Relaxed structures from a DFT study of the CsCl-type NiAl(110) / C11b WSi2(110) junction

They can include metastable forms and reference structures, such as a clean host or a free molecule. Learned potentials proposed many of the starting structures, and made any amorphous part.

The stack (Al40Ni40Si50W25), relaxed in r2SCAN under constraints:
155
Lattice="7.9755 0 0 -4.0271 11.3706 0 0 0 33" pbc="T T F"
Ni 1.994 0 6.5
Ni 5.982 0 6.5
Al -0.005 1.421 6.5
Al 3.983 1.421 6.5
Ni 1.984 2.843 6.5
Ni 5.972 2.843 6.5
Al -0.015 4.264 6.5
Al 3.973 4.264 6.5
Ni -2.014 5.685 6.5
Ni 1.974 5.685 6.5
Al -0.025 7.107 6.5
Al 3.963 7.107 6.5
Ni -2.023 8.528 6.5
Ni 1.964 8.528 6.5
Al -0.034 9.949 6.5
Al 3.953 9.949 6.5
Ni 0 0 8.537
Ni 3.988 0 8.537
Al 1.989 1.421 8.537
Al 5.977 1.421 8.537
Ni -0.01 2.843 8.537
Ni 3.978 2.843 8.537
Al 1.979 4.264 8.537
Al 5.967 4.264 8.537
Ni -0.02 5.685 8.537
Ni 3.968 5.685 8.537
Al -2.018 7.107 8.537
Al 1.969 7.107 8.537
Ni -0.029 8.528 8.537
Ni 3.958 8.528 8.537
Al -2.028 9.949 8.537
Al 1.959 9.949 8.537
Al -0.017 4.239 10.549
Al -0.024 7.106 10.531
Al 3.963 7.105 10.523
Al -0.032 9.974 10.547
Ni 1.994 0.016 10.559
Ni 5.978 0.009 10.594
Al -0.011 1.42 10.587
Al 3.989 1.424 10.588
Ni 1.984 2.828 10.56
Ni 5.977 2.835 10.594
Al 3.975 4.238 10.567
Ni 1.974 5.673 10.557
Ni 5.963 5.675 10.574
Ni -2.023 8.538 10.555
Ni 1.965 8.537 10.574
Al 3.952 9.975 10.564
Ni -0.013 5.677 12.481
Ni 3.949 5.702 12.493
Ni -0.035 8.537 12.477
Ni 3.977 8.51 12.487
Ni 0.001 0.014 12.649
Al 1.99 1.418 12.629
Ni -0.03 2.855 12.616
Al 1.963 4.273 12.628
Al -2.035 7.105 12.635
Al 1.986 7.109 12.636
Al -2.011 9.939 12.624
Ni -0.018 11.356 12.611
Al 5.977 1.422 12.687
Ni 3.978 2.829 12.656
Al 5.963 4.309 12.656
Al 1.963 9.906 12.656
Al -0.025 7.11 14.367
Al 3.887 4.312 14.502
Al 4.035 9.895 14.489
Al 4.133 1.452 14.65
Al 0.046 4.345 14.646
Al 3.964 7.108 14.587
Al -0.087 9.871 14.642
Ni 2.092 0.041 14.678
Al -0.156 1.384 14.653
Ni 1.882 2.78 14.669
Ni 5.994 3.196 14.834
Ni 1.942 11.009 14.853
Ni -2.02 5.809 15.002
Ni 1.964 5.827 14.968
Ni -2.013 8.402 14.969
Ni 1.971 8.412 15.005
Si 1.3 0.289 16.846
Si 2.681 2.584 16.84
Si 6.656 0.331 16.898
Si 5.293 2.539 16.89
Si -1.333 4.784 16.9
Si 1.369 4.811 16.933
W -0.025 7.119 16.919
Si 2.626 7.103 16.896
Si 5.303 7.134 16.896
Si -1.416 9.427 16.931
Si 1.286 9.453 16.899
W 3.981 0.266 16.977
W -0.001 2.6 16.974
W 3.968 4.885 17.001
W 3.959 9.358 16.996
Si -0.673 5.988 19.135
Si 0.624 8.252 19.135
W 1.989 1.435 19.165
Si 4.639 1.424 19.157
Si 7.314 1.446 19.158
Si 0.661 3.7 19.178
Si 3.32 3.711 19.151
W 5.978 3.705 19.174
W 1.972 5.993 19.194
Si 4.637 5.984 19.168
W -2.02 8.248 19.194
Si 3.291 8.257 19.165
Si -3.368 10.529 19.15
Si -0.71 10.539 19.178
W 1.949 10.534 19.175
Si 1.336 0.311 21.422
W 3.986 0.299 21.435
Si 6.639 0.287 21.426
W -0.008 2.572 21.435
Si 2.642 2.56 21.423
Si 5.315 2.583 21.426
Si -1.352 4.838 21.423
W 3.972 4.845 21.435
Si 1.319 4.859 21.428
W -0.025 7.121 21.437
Si 2.626 7.112 21.43
Si 5.3 7.129 21.43
Si -1.368 9.383 21.429
Si 1.303 9.403 21.423
W 3.955 9.397 21.435
W 1.989 1.436 23.688
Si 4.639 1.423 23.688
Si 7.314 1.449 23.688
Si 0.643 3.698 23.688
Si 3.318 3.723 23.688
W 5.969 3.71 23.688
Si -0.677 5.997 23.688
W 1.973 5.984 23.688
Si 4.623 5.972 23.688
Si 0.628 8.246 23.688
W -2.023 8.258 23.688
Si 3.303 8.271 23.688
Si -3.368 10.52 23.688
Si -0.693 10.545 23.688
W 1.957 10.533 23.688
Si 1.336 0.312 25.951
W 3.987 0.299 25.951
Si 6.637 0.286 25.951
W -0.009 2.573 25.951
Si 2.641 2.561 25.951
Si 5.316 2.586 25.951
Si -1.355 4.835 25.951
W 3.971 4.847 25.951
Si 1.321 4.86 25.951
W -0.025 7.121 25.951
Si 2.625 7.109 25.951
Si 5.301 7.134 25.951
Si -1.37 9.383 25.951
Si 1.305 9.408 25.951
W 3.955 9.396 25.951

The stack (Al40Ni40Si50W25), relaxed in r2SCAN under constraints:
155
Lattice="7.9755 0 0 -4.0271 11.3706 0 0 0 33" pbc="T T F"
Ni 1.994 0 6.5
Ni 5.982 0 6.5
Al -0.005 1.421 6.5
Al 3.983 1.421 6.5
Ni 1.984 2.843 6.5
Ni 5.972 2.843 6.5
Al -0.015 4.264 6.5
Al 3.973 4.264 6.5
Ni -2.014 5.685 6.5
Ni 1.974 5.685 6.5
Al -0.025 7.107 6.5
Al 3.963 7.107 6.5
Ni -2.023 8.528 6.5
Ni 1.964 8.528 6.5
Al -0.034 9.949 6.5
Al 3.953 9.949 6.5
Ni 0 0 8.537
Ni 3.988 0 8.537
Al 1.989 1.421 8.537
Al 5.977 1.421 8.537
Ni -0.01 2.843 8.537
Ni 3.978 2.843 8.537
Al 1.979 4.264 8.537
Al 5.967 4.264 8.537
Ni -0.02 5.685 8.537
Ni 3.968 5.685 8.537
Al -2.018 7.107 8.537
Al 1.969 7.107 8.537
Ni -0.029 8.528 8.537
Ni 3.958 8.528 8.537
Al -2.028 9.949 8.537
Al 1.959 9.949 8.537
Al -0.002 1.444 10.526
Al 3.981 1.436 10.539
Al -0.036 9.926 10.528
Al 3.956 9.932 10.541
Ni 1.994 -0.001 10.569
Ni 5.982 -0.001 10.551
Ni 1.986 2.864 10.573
Ni 5.97 2.86 10.571
Al -0.012 4.286 10.585
Al 3.972 4.283 10.571
Ni 1.98 5.689 10.586
Ni 5.957 5.683 10.587
Al -0.026 7.086 10.587
Al 3.965 7.089 10.573
Ni -2.024 8.506 10.575
Ni 1.967 8.51 10.571
Ni 7.966 0.022 12.451
Ni 0.01 2.83 12.546
Ni 3.97 2.851 12.54
Ni -0.028 11.35 12.452
Al 1.978 1.404 12.639
Al 5.995 1.412 12.628
Ni 3.971 5.684 12.642
Ni -0.046 8.541 12.553
Ni 3.967 8.517 12.552
Al -2.016 9.967 12.639
Al 1.944 9.959 12.626
Al 5.971 4.215 12.652
Al 1.986 4.259 12.678
Ni -0.018 5.686 12.697
Al -2.021 7.109 12.682
Al 1.968 7.152 12.653
Al 3.997 1.358 14.38
Al 3.939 10.018 14.385
Al -0.008 1.389 14.596
Al 0.064 4.247 14.605
Al -0.102 7.119 14.612
Al -0.027 9.985 14.6
Al 3.881 4.166 14.671
Ni 5.863 5.49 14.68
Ni 2.082 5.862 14.673
Al 4.064 7.199 14.672
Ni 2.004 2.561 14.947
Ni 5.986 2.665 14.94
Ni 1.95 8.699 14.918
Ni -2.041 8.824 14.943
Ni 1.995 0.007 15.015
Ni 5.982 0.005 14.967
Si -1.304 5.719 16.825
Si 1.268 5.679 16.823
Si 1.33 1.185 16.895
W 3.991 1.155 16.93
Si 6.622 1.162 16.894
Si 2.604 3.469 16.939
Si 5.283 3.474 16.924
Si -2.644 7.929 16.937
Si 2.657 7.928 16.923
Si -1.365 10.211 16.895
Si 1.319 10.232 16.895
W 3.947 10.244 16.934
W 0.001 3.375 17.019
W 3.969 5.697 16.963
W -0.037 8.021 17.016
Si 0.658 0.007 19.14
Si 3.334 0.021 19.138
Si 4.634 2.283 19.142
Si 3.305 9.115 19.143
W 5.983 0.014 19.189
Si -0.68 2.285 19.18
W 1.987 2.279 19.186
Si 0.641 4.56 19.156
Si 3.306 4.577 19.172
W 5.962 4.566 19.174
Si -0.677 6.839 19.156
W 1.977 6.833 19.173
Si 4.632 6.821 19.171
W -2.022 9.118 19.185
Si 0.644 9.112 19.18
Si 6.637 1.139 21.428
Si 1.334 1.158 21.425
W 3.986 1.152 21.434
W -0.011 3.427 21.434
Si 2.642 3.413 21.426
Si 5.315 3.437 21.421
Si -1.354 5.689 21.429
Si 1.318 5.711 21.429
W 3.97 5.7 21.436
Si -2.677 7.986 21.426
W -0.025 7.973 21.434
Si 2.625 7.963 21.421
Si -1.369 10.241 21.425
W 3.954 10.247 21.434
Si 1.303 10.26 21.428
Si 0.658 0.002 23.687
Si 3.334 0.027 23.687
W 5.984 0.015 23.687
Si -0.662 2.302 23.687
W 1.988 2.289 23.687
Si 4.638 2.276 23.687
Si 0.643 4.551 23.687
Si 3.318 4.576 23.687
W 5.968 4.563 23.687
Si -0.678 6.85 23.687
W 1.972 6.837 23.687
Si 4.623 6.825 23.687
W -2.023 9.111 23.687
Si 0.627 9.099 23.687
Si 3.302 9.124 23.687
Si 6.636 1.139 25.95
Si 1.336 1.164 25.95
W 3.986 1.152 25.95
W -0.01 3.426 25.95
Si 2.64 3.414 25.95
Si 5.316 3.439 25.95
Si -1.355 5.688 25.95
Si 1.32 5.713 25.95
W 3.97 5.7 25.95
Si -2.676 7.987 25.95
W -0.025 7.974 25.95
Si 2.625 7.962 25.95
Si -1.371 10.236 25.95
W 3.954 10.248 25.95
Si 1.304 10.261 25.95

The stack (Al39Ni39Si50W25), relaxed in r2SCAN under constraints:
153
Lattice="7.9755 0 0 -4.0271 11.3706 0 0 0 33" pbc="T T F"
Ni 1.994 0 6.5
Ni 5.982 0 6.5
Al -0.005 1.421 6.5
Al 3.983 1.421 6.5
Ni 1.984 2.843 6.5
Ni 5.972 2.843 6.5
Al -0.015 4.264 6.5
Al 3.973 4.264 6.5
Ni -2.014 5.685 6.5
Ni 1.974 5.685 6.5
Al -0.025 7.107 6.5
Al 3.963 7.107 6.5
Ni -2.023 8.528 6.5
Ni 1.964 8.528 6.5
Al -0.034 9.949 6.5
Al 3.953 9.949 6.5
Ni 0 0 8.537
Ni 3.988 0 8.537
Al 1.989 1.421 8.537
Al 5.977 1.421 8.537
Ni -0.01 2.843 8.537
Ni 3.978 2.843 8.537
Al 1.979 4.264 8.537
Al 5.967 4.264 8.537
Ni -0.02 5.685 8.537
Ni 3.968 5.685 8.537
Al -2.018 7.107 8.537
Al 1.969 7.107 8.537
Ni -0.029 8.528 8.537
Ni 3.958 8.528 8.537
Al -2.028 9.949 8.537
Al 1.959 9.949 8.537
Al 3.973 4.223 10.541
Ni 5.961 5.679 10.548
Al -0.024 7.138 10.518
Al -0.034 9.951 10.531
Ni 1.993 0.021 10.618
Ni 5.984 0.015 10.613
Al -0.006 1.419 10.569
Al 3.984 1.425 10.562
Ni 1.978 2.804 10.594
Ni 5.979 2.807 10.61
Al -0.014 4.23 10.574
Ni 1.975 5.68 10.557
Al 3.962 7.129 10.567
Ni -2.03 8.545 10.563
Ni 1.972 8.55 10.558
Al 3.955 9.966 10.556
Ni -0.03 5.76 12.438
Ni 3.976 5.635 12.466
Ni -0.04 11.321 12.481
Ni 0.005 0.029 12.572
Ni 0.002 2.711 12.647
Ni 3.968 2.831 12.589
Al 1.976 4.27 12.595
Al 5.967 4.263 12.607
Al -2.018 7.113 12.597
Al 1.965 7.106 12.594
Ni -0.022 8.559 12.552
Ni 3.956 8.632 12.605
Al -2.035 9.947 12.653
Al 1.967 9.957 12.667
Al 5.901 1.399 12.826
Al 2.077 1.381 12.865
Al -0.015 4.364 14.335
Al 3.955 7.071 14.344
Al -0.052 10.128 14.53
Al 3.961 4.254 14.572
Al -0.03 7.129 14.566
Ni 4.089 1.213 14.686
Al -0.026 1.409 14.682
Al 3.961 10.03 14.652
Ni 1.935 3.086 14.803
Ni -2.034 8.376 14.827
Ni 1.973 8.37 14.8
Ni 5.999 3.116 14.887
Ni -2.028 5.731 14.882
Ni 1.971 5.729 14.943
Si 2.657 0.091 16.639
Si 5.307 0.099 16.625
Si 1.339 2.278 16.837
Si 2.62 4.564 16.818
Si 5.307 4.598 16.821
Si -1.397 6.908 16.81
Si 1.304 6.934 16.811
Si -2.711 9.227 16.827
Si 2.581 9.235 16.811
W 0.002 0.056 16.949
Si 6.669 2.272 16.856
W 3.955 2.38 16.864
W -0.035 4.607 16.859
W 3.955 6.891 16.864
W -0.048 9.141 16.883
Si 3.321 1.198 19.033
Si 0.595 10.318 19.032
Si 0.666 1.196 19.103
W 5.964 1.208 19.097
Si -0.679 3.481 19.062
W 1.976 3.482 19.096
Si 4.627 3.464 19.076
W -2.026 5.752 19.092
Si 0.621 5.751 19.052
Si 3.298 5.759 19.055
Si -0.712 8.039 19.079
W 1.943 8.028 19.086
Si 4.599 8.029 19.055
W -2.046 10.297 19.108
Si 3.258 10.306 19.098
Si 2.641 0.061 21.335
Si 5.306 0.075 21.336
W 3.965 2.341 21.345
Si 6.617 2.331 21.329
Si 1.317 2.354 21.34
W -0.027 4.617 21.344
Si 2.624 4.609 21.333
Si 5.294 4.627 21.331
Si -1.374 6.88 21.333
Si 1.296 6.901 21.328
W 3.948 6.891 21.343
Si -2.697 9.177 21.326
W -0.043 9.165 21.345
Si 2.603 9.153 21.336
W -0.017 0.069 21.353
Si 0.638 1.193 23.595
Si 3.313 1.218 23.595
W 5.963 1.205 23.595
Si -0.682 3.492 23.595
W 1.968 3.479 23.595
Si 4.618 3.467 23.595
Si 0.622 5.741 23.595
W -2.028 5.754 23.595
Si 3.298 5.766 23.595
Si -0.698 8.04 23.595
W 1.952 8.028 23.595
Si 4.602 8.015 23.595
W -2.043 10.302 23.595
Si 0.607 10.289 23.595
Si 3.282 10.314 23.595
W -0.014 0.068 25.857
Si 2.636 0.056 25.857
Si 5.311 0.081 25.857
W 3.966 2.342 25.857
Si 6.616 2.33 25.857
Si 1.316 2.355 25.857
W -0.03 4.617 25.857
Si 2.62 4.604 25.857
Si 5.295 4.629 25.857
Si -1.375 6.878 25.857
Si 1.3 6.903 25.857
W 3.95 6.891 25.857
Si -2.696 9.177 25.857
W -0.046 9.165 25.857
Si 2.604 9.152 25.857

The stack (Al39Ni39Si50W25), relaxed in r2SCAN under constraints:
153
Lattice="7.9755 0 0 -4.0271 11.3706 0 0 0 33" pbc="T T F"
Ni 1.994 0 6.5
Ni 5.982 0 6.5
Al -0.005 1.421 6.5
Al 3.983 1.421 6.5
Ni 1.984 2.843 6.5
Ni 5.972 2.843 6.5
Al -0.015 4.264 6.5
Al 3.973 4.264 6.5
Ni -2.014 5.685 6.5
Ni 1.974 5.685 6.5
Al -0.025 7.107 6.5
Al 3.963 7.107 6.5
Ni -2.023 8.528 6.5
Ni 1.964 8.528 6.5
Al -0.034 9.949 6.5
Al 3.953 9.949 6.5
Ni 0 0 8.537
Ni 3.988 0 8.537
Al 1.989 1.421 8.537
Al 5.977 1.421 8.537
Ni -0.01 2.843 8.537
Ni 3.978 2.843 8.537
Al 1.979 4.264 8.537
Al 5.967 4.264 8.537
Ni -0.02 5.685 8.537
Ni 3.968 5.685 8.537
Al -2.018 7.107 8.537
Al 1.969 7.107 8.537
Ni -0.029 8.528 8.537
Ni 3.958 8.528 8.537
Al -2.028 9.949 8.537
Al 1.959 9.949 8.537
Al 3.977 1.442 10.523
Al -0.029 7.092 10.548
Ni 1.984 0.021 10.557
Ni 5.968 0.008 10.563
Al -0.016 1.435 10.586
Ni 1.971 2.838 10.571
Ni 5.966 2.851 10.568
Al -0.019 4.241 10.585
Al 3.968 4.27 10.566
Ni -2.008 5.671 10.586
Ni 1.972 5.675 10.599
Al 3.957 7.101 10.573
Ni -2.036 8.518 10.568
Ni 1.961 8.527 10.56
Al -0.046 9.939 10.554
Al 3.947 9.966 10.557
Ni 3.958 0.058 12.467
Ni 3.987 2.818 12.541
Ni 7.962 0.016 12.567
Al 6.001 1.397 12.644
Al 1.958 4.198 12.63
Ni -0.007 5.675 12.573
Ni 3.918 5.687 12.628
Al 1.947 7.15 12.648
Ni -0.087 8.465 12.553
Ni 3.949 8.566 12.561
Al -2.044 9.98 12.594
Al 1.964 9.97 12.593
Al 1.945 1.412 12.676
Ni -0.034 2.821 12.678
Al 5.971 4.254 12.654
Al -2.045 7.087 12.657
Al 0.007 9.989 14.331
Al 4.001 4.259 14.509
Al 3.937 7.134 14.53
Al 4.043 1.414 14.562
Al -0.074 4.223 14.635
Ni 1.888 5.607 14.603
Al -0.061 7.107 14.613
Al 4.02 10.083 14.587
Ni 2.1 0.009 14.82
Ni 6.039 0.023 14.847
Ni 6.062 2.632 14.764
Ni 2.033 2.689 14.797
Ni -1.997 8.716 14.79
Ni 2.027 8.796 14.834
W 0.108 1.182 16.735
Si 5.46 1.224 16.739
Si 2.794 5.73 16.725
Si 2.708 1.197 16.758
Si 1.391 3.498 16.802
Si 6.71 3.49 16.781
Si 5.42 5.721 16.801
Si -1.229 7.953 16.799
Si 1.439 7.951 16.84
Si 2.712 10.246 16.776
Si -2.556 10.263 16.771
W 0.079 10.274 16.843
W 4.101 3.421 16.89
W 0.088 5.729 16.907
W 4.076 8.033 16.897
Si 4.759 0.044 19.017
Si 7.441 0.067 18.988
Si 0.747 2.29 18.994
Si 4.734 4.588 19.047
Si 3.422 6.863 19.046
Si -0.567 9.14 19.033
W 2.103 0.041 19.058
Si 3.416 2.313 19.054
W 6.083 2.308 19.06
Si -0.577 4.59 19.069
W 2.083 4.584 19.061
W -1.9 6.865 19.085
Si 0.759 6.853 19.078
Si -3.232 9.14 19.062
W 2.087 9.145 19.069
W 0.107 1.178 21.309
Si 2.759 1.165 21.307
Si 5.432 1.186 21.302
Si 6.738 3.436 21.311
Si 1.433 3.457 21.298
W 4.086 3.451 21.318
W 0.094 5.724 21.326
Si 2.743 5.713 21.315
Si 5.415 5.734 21.317
Si -1.251 7.992 21.315
Si 1.423 8.015 21.314
W 4.072 8.001 21.322
Si -2.574 10.288 21.308
W 0.077 10.276 21.314
Si 2.732 10.272 21.303
W 2.106 0.041 23.57
Si 4.756 0.028 23.57
Si 7.431 0.053 23.57
Si 0.76 2.302 23.57
Si 3.435 2.327 23.57
W 6.085 2.315 23.57
Si -0.56 4.601 23.57
W 2.09 4.589 23.57
Si 4.74 4.576 23.57
W -1.906 6.863 23.57
Si 0.744 6.85 23.57
Si 3.42 6.876 23.57
Si -0.576 9.15 23.57
W 2.074 9.137 23.57
Si 4.724 9.125 23.57
W 0.108 1.178 25.833
Si 2.758 1.165 25.833
Si 5.433 1.19 25.833
Si 6.738 3.439 25.833
Si 1.438 3.464 25.833
W 4.088 3.452 25.833
W 0.092 5.726 25.833
Si 2.742 5.713 25.833
Si 5.417 5.739 25.833
Si -1.253 7.988 25.833
Si 1.422 8.013 25.833
W 4.072 8 25.833
Si -2.574 10.287 25.833
W 0.076 10.274 25.833
Si 2.726 10.262 25.833

The stack (Al39Ni39Si50W25), relaxed in r2SCAN under constraints:
153
Lattice="7.9755 0 0 -4.0271 11.3706 0 0 0 33" pbc="T T F"
Ni 1.994 0 6.5
Ni 5.982 0 6.5
Al -0.005 1.421 6.5
Al 3.983 1.421 6.5
Ni 1.984 2.843 6.5
Ni 5.972 2.843 6.5
Al -0.015 4.264 6.5
Al 3.973 4.264 6.5
Ni -2.014 5.685 6.5
Ni 1.974 5.685 6.5
Al -0.025 7.107 6.5
Al 3.963 7.107 6.5
Ni -2.023 8.528 6.5
Ni 1.964 8.528 6.5
Al -0.034 9.949 6.5
Al 3.953 9.949 6.5
Ni 0 0 8.537
Ni 3.988 0 8.537
Al 1.989 1.421 8.537
Al 5.977 1.421 8.537
Ni -0.01 2.843 8.537
Ni 3.978 2.843 8.537
Al 1.979 4.264 8.537
Al 5.967 4.264 8.537
Ni -0.02 5.685 8.537
Ni 3.968 5.685 8.537
Al -2.018 7.107 8.537
Al 1.969 7.107 8.537
Ni -0.029 8.528 8.537
Ni 3.958 8.528 8.537
Al -2.028 9.949 8.537
Al 1.959 9.949 8.537
Al -0.005 1.405 10.536
Ni 1.995 2.835 10.549
Al 3.978 4.279 10.539
Al -0.02 7.124 10.55
Al 3.971 7.112 10.545
Al 3.96 9.943 10.548
Al 3.996 1.401 10.567
Ni 5.975 2.84 10.571
Al -0.008 4.259 10.573
Ni -1.998 5.692 10.558
Ni 1.975 5.694 10.565
Ni -2.014 8.541 10.608
Ni 1.963 8.545 10.583
Al -0.029 9.951 10.573
Ni -2.022 11.345 10.576
Ni 1.954 11.346 10.625
Ni 7.971 0.009 12.515
Ni 0.029 2.767 12.538
Ni 3.974 2.881 12.502
Ni 0.009 5.736 12.544
Ni 3.972 5.707 12.546
Ni 4.012 8.507 12.517
Al 2.007 1.41 12.582
Al 1.983 4.269 12.621
Al 5.954 4.269 12.611
Al -1.998 7.075 12.644
Al 1.971 7.118 12.619
Ni -0.02 8.556 12.578
Ni 0.023 11.308 12.635
Al 5.987 1.466 12.654
Al 2.069 9.915 12.789
Al -2.068 9.989 12.774
Al 3.858 1.439 14.45
Al -0.081 4.23 14.362
Al 3.857 7.281 14.521
Al 0.163 1.192 14.604
Al 3.914 4.297 14.585
Al 0.067 7.127 14.64
Al 0.077 9.923 14.614
Ni -1.909 8.422 14.67
Ni 3.916 9.852 14.655
Ni 5.958 0.258 14.789
Ni 1.902 2.936 14.877
Ni 5.888 2.931 14.928
Ni 1.898 5.549 14.928
Ni 5.901 5.612 14.858
Si -2.868 8.831 16.696
Si 2.509 8.797 16.671
Si 1.249 1.92 16.834
Si 6.555 1.894 16.824
Si 2.522 4.209 16.831
Si 5.215 4.247 16.832
Si -1.515 6.571 16.843
Si 1.153 11.016 16.84
W 3.861 1.968 16.924
W -0.138 4.245 16.884
W 3.846 6.463 16.928
Si 1.193 6.551 16.867
W -0.141 8.772 16.93
Si -1.498 11.059 16.863
W 3.832 11.08 16.909
Si 0.545 0.811 19.108
Si 3.213 0.822 19.096
W 5.871 0.82 19.117
Si -0.783 3.099 19.077
W 1.865 3.1 19.123
Si 4.526 3.093 19.098
Si 0.513 5.368 19.08
Si 3.182 5.37 19.102
W 5.84 5.369 19.122
W 1.839 7.644 19.122
Si -0.823 7.654 19.111
Si 4.488 7.652 19.067
W -2.148 9.914 19.119
Si 0.517 9.908 19.104
Si 3.173 9.912 19.07
Si 6.514 1.95 21.358
Si 1.209 1.97 21.36
W 3.861 1.957 21.372
W -0.137 4.233 21.372
Si 2.516 4.224 21.361
Si 5.188 4.244 21.359
Si -1.481 6.497 21.36
Si 1.193 6.519 21.351
W 3.844 6.508 21.372
Si -2.805 8.79 21.36
W -0.153 8.782 21.376
Si 2.503 8.772 21.36
Si -1.495 11.043 21.356
Si 1.179 11.065 21.362
W 3.829 11.053 21.371
Si 0.532 0.81 23.622
Si 3.208 0.835 23.622
W 5.858 0.822 23.622
Si -0.788 3.109 23.622
W 1.862 3.097 23.622
Si 4.512 3.084 23.622
Si 0.517 5.358 23.622
Si 3.192 5.383 23.622
W 5.842 5.371 23.622
W 1.846 7.645 23.622
Si 4.496 7.632 23.622
Si -0.804 7.657 23.622
W -2.149 9.919 23.622
Si 0.501 9.906 23.622
Si 3.176 9.932 23.622
Si 6.51 1.947 25.884
Si 1.21 1.972 25.884
W 3.86 1.959 25.884
W -0.136 4.234 25.884
Si 2.514 4.221 25.884
Si 5.19 4.246 25.884
Si -1.481 6.495 25.884
Si 1.194 6.52 25.884
W 3.844 6.508 25.884
Si -2.802 8.794 25.884
W -0.151 8.782 25.884
Si 2.499 8.769 25.884
Si -1.497 11.043 25.884
Si 1.178 11.069 25.884
W 3.828 11.056 25.884

The stack (Al40Ni40Si50W25), relaxed in r2SCAN under constraints:
155
Lattice="7.9755 0 0 -4.0271 11.3706 0 0 0 33" pbc="T T F"
Ni 1.994 0 6.5
Ni 5.982 0 6.5
Al -0.005 1.421 6.5
Al 3.983 1.421 6.5
Ni 1.984 2.843 6.5
Ni 5.972 2.843 6.5
Al -0.015 4.264 6.5
Al 3.973 4.264 6.5
Ni -2.014 5.685 6.5
Ni 1.974 5.685 6.5
Al -0.025 7.107 6.5
Al 3.963 7.107 6.5
Ni -2.023 8.528 6.5
Ni 1.964 8.528 6.5
Al -0.034 9.949 6.5
Al 3.953 9.949 6.5
Ni 0 0 8.537
Ni 3.988 0 8.537
Al 1.989 1.421 8.537
Al 5.977 1.421 8.537
Ni -0.01 2.843 8.537
Ni 3.978 2.843 8.537
Al 1.979 4.264 8.537
Al 5.967 4.264 8.537
Ni -0.02 5.685 8.537
Ni 3.968 5.685 8.537
Al -2.018 7.107 8.537
Al 1.969 7.107 8.537
Ni -0.029 8.528 8.537
Ni 3.958 8.528 8.537
Al -2.028 9.949 8.537
Al 1.959 9.949 8.537
Ni 1.987 2.811 10.547
Ni 5.969 2.874 10.547
Ni 1.994 0.027 10.55
Al -0.015 1.436 10.587
Al 3.993 1.433 10.589
Al -0.005 4.248 10.587
Al 3.963 4.252 10.589
Ni 1.973 5.687 10.578
Ni 5.962 5.658 10.551
Al -0.027 7.094 10.571
Al 3.966 7.092 10.57
Ni -2.023 8.528 10.592
Ni 1.964 8.528 10.563
Al -0.037 9.964 10.57
Al 3.956 9.962 10.571
Ni 1.956 11.368 10.578
Al 5.977 1.454 12.547
Al 1.977 4.23 12.548
Ni -0.004 0.037 12.64
Al 1.99 1.435 12.607
Al 5.965 4.249 12.608
Ni -0.017 5.648 12.639
Al 1.967 7.045 12.607
Al -2.02 7.131 12.579
Ni -0.007 8.532 12.571
Ni 3.935 8.523 12.571
Al -2.028 9.925 12.58
Al 1.961 10.01 12.607
Ni 3.994 0.028 12.651
Ni -0.01 2.842 12.746
Ni 3.977 2.843 12.736
Ni 3.961 5.656 12.651
Ni 1.964 8.527 14.406
Ni -2.021 5.756 14.476
Ni -2.027 11.3 14.477
Al -0.09 7.15 14.643
Al 4.018 9.905 14.643
Al -0.353 1.399 14.698
Al 4.346 1.41 14.695
Al 0.328 4.286 14.697
Al 3.609 4.274 14.696
Al 4.018 7.161 14.664
Al -0.092 9.893 14.664
Ni 2.003 2.307 14.901
Ni 5.949 3.38 14.906
Ni 1.965 6.081 15.104
Ni -2.025 8.526 15.081
Ni 1.961 10.972 15.104
Si 0.708 1.728 16.923
Si 3.242 1.719 16.914
Si -0.731 3.951 16.924
Si 4.709 3.96 16.916
W 1.962 8.525 16.931
W 5.982 1.668 16.989
W 1.97 4.012 16.989
Si 0.623 6.239 16.969
Si 3.348 6.204 16.969
W -2.013 6.28 16.969
Si -0.656 8.518 16.972
Si 4.58 8.532 16.972
W -2.038 10.769 16.97
Si 0.577 10.846 16.969
Si 3.301 10.812 16.969
W -0.004 0.561 19.21
Si 2.646 0.554 19.187
Si 5.311 0.578 19.196
W 3.975 2.84 19.192
Si 6.634 2.823 19.187
Si 1.317 2.856 19.186
W -0.021 5.118 19.209
Si 2.64 5.102 19.196
Si 5.305 5.125 19.187
Si -1.36 7.379 19.189
Si 1.313 7.401 19.176
W 3.959 7.391 19.217
Si 2.611 9.649 19.176
Si -2.692 9.671 19.189
W -0.036 9.659 19.217
Si 0.649 1.691 21.461
Si 3.321 1.716 21.456
W 5.971 1.704 21.461
Si -0.676 3.988 21.461
W 1.978 3.975 21.461
Si 4.627 3.963 21.456
Si 0.632 6.24 21.454
W -2.019 6.25 21.463
Si 3.304 6.261 21.462
Si -0.69 8.535 21.461
W 1.961 8.525 21.463
Si 4.612 8.515 21.461
W -2.034 10.8 21.463
Si 0.618 10.789 21.462
Si 3.29 10.81 21.454
W -0.006 0.565 23.718
Si 2.644 0.553 23.718
Si 5.319 0.578 23.718
W 3.973 2.839 23.718
Si 6.624 2.827 23.718
Si 1.323 2.852 23.718
W -0.022 5.114 23.718
Si 2.628 5.101 23.718
Si 5.303 5.126 23.718
Si -1.368 7.375 23.718
Si 1.308 7.4 23.718
W 3.958 7.388 23.718
Si 2.612 9.649 23.718
Si -2.688 9.674 23.718
W -0.038 9.662 23.718
Si 0.646 1.69 25.981
Si 3.321 1.715 25.981
W 5.971 1.702 25.981
Si -0.675 3.989 25.981
W 1.976 3.977 25.981
Si 4.626 3.964 25.981
Si 0.63 6.238 25.981
W -2.02 6.251 25.981
Si 3.305 6.263 25.981
Si -0.69 8.537 25.981
W 1.96 8.525 25.981
Si 4.61 8.512 25.981
W -2.036 10.799 25.981
Si 0.614 10.786 25.981
Si 3.29 10.811 25.981
